Relaxed surfaces of WTiHf2C4 (P2/m)

Miller indices refer to the conventional cell with roughly a = 5.5 Å, b = 3.2 Å, c = 5.5 Å, beta = 109.5°. A slab's termination, or an adsorbate's site, needn't be the most stable one. Unless it was free, the lattice is the bulk crystal's, which may come from another functional.

A (111) slab (20 C, 10 Hf, 5 Ti and 5 W atoms), relaxed in r2SCAN:
40
Lattice="6.3371 0 0 -0.0169 6.334 0 0 0 24.0596" pbc="T T F"
C 1.597 1.678 7.529
C 4.712 1.68 7.514
C 1.582 4.689 7.549
Hf 3.16 0.004 7.593
C 4.705 4.686 7.559
Hf 6.309 6.33 7.587
Ti 6.315 3.186 7.697
W 3.157 3.19 7.766
C -0.009 3.224 9.745
C 3.155 3.218 9.725
Hf 1.561 1.555 9.845
Ti 4.763 4.779 9.847
C 3.138 6.278 9.788
C 6.313 6.278 9.771
Hf 4.76 1.546 9.854
W 1.533 4.793 9.861
W 0 0 12.03
Ti 3.169 0 12.03
Hf -0.008 3.167 12.03
Hf 3.16 3.167 12.03
C 1.576 4.802 11.975
C 4.735 4.797 11.98
C 1.585 1.537 12.079
C 4.744 1.532 12.084
W 4.788 1.541 14.199
Ti 1.557 1.555 14.212
Hf 1.56 4.788 14.206
Hf 4.759 4.779 14.214
C 0.007 0.056 14.288
C 3.183 0.056 14.271
C -0.008 3.11 14.315
C 3.166 3.116 14.335
W 3.163 3.144 16.294
Ti 0.005 3.148 16.362
Hf 0.012 0.004 16.473
C 1.615 1.648 16.501
C 4.738 1.645 16.51
C 1.609 4.654 16.546
C 4.723 4.656 16.53
Hf 3.16 6.33 16.467

A (10-1) slab (12 C, 6 Hf, 3 Ti and 3 W atoms), relaxed in r2SCAN with the first 8 atoms held:
24
Lattice="3.1676 0 0 0 6.3528 0 0 0 26.2719" pbc="T T F"
Hf 0 0.003 12.011
C 1.584 1.653 11.974
W 0 3.179 12.011
C 1.584 4.705 12.048
Hf 1.584 1.593 14.248
C 0 3.232 14.198
Ti 1.584 4.769 14.248
C 0 6.306 14.298
C 1.584 1.508 7.515
C 1.584 4.875 7.485
Hf 0 3.17 7.576
W 0 0.024 7.749
C 0 0.05 9.708
Ti 1.584 1.644 9.832
C 0 3.126 9.759
Hf 1.584 4.718 9.823
Hf 0 3.199 16.448
C 1.584 1.538 16.521
C 1.584 4.832 16.484
W 0 6.349 16.472
Ti 1.584 1.593 18.583
C 0 0.061 18.667
Hf 1.584 4.764 18.693
C 0 3.122 18.754
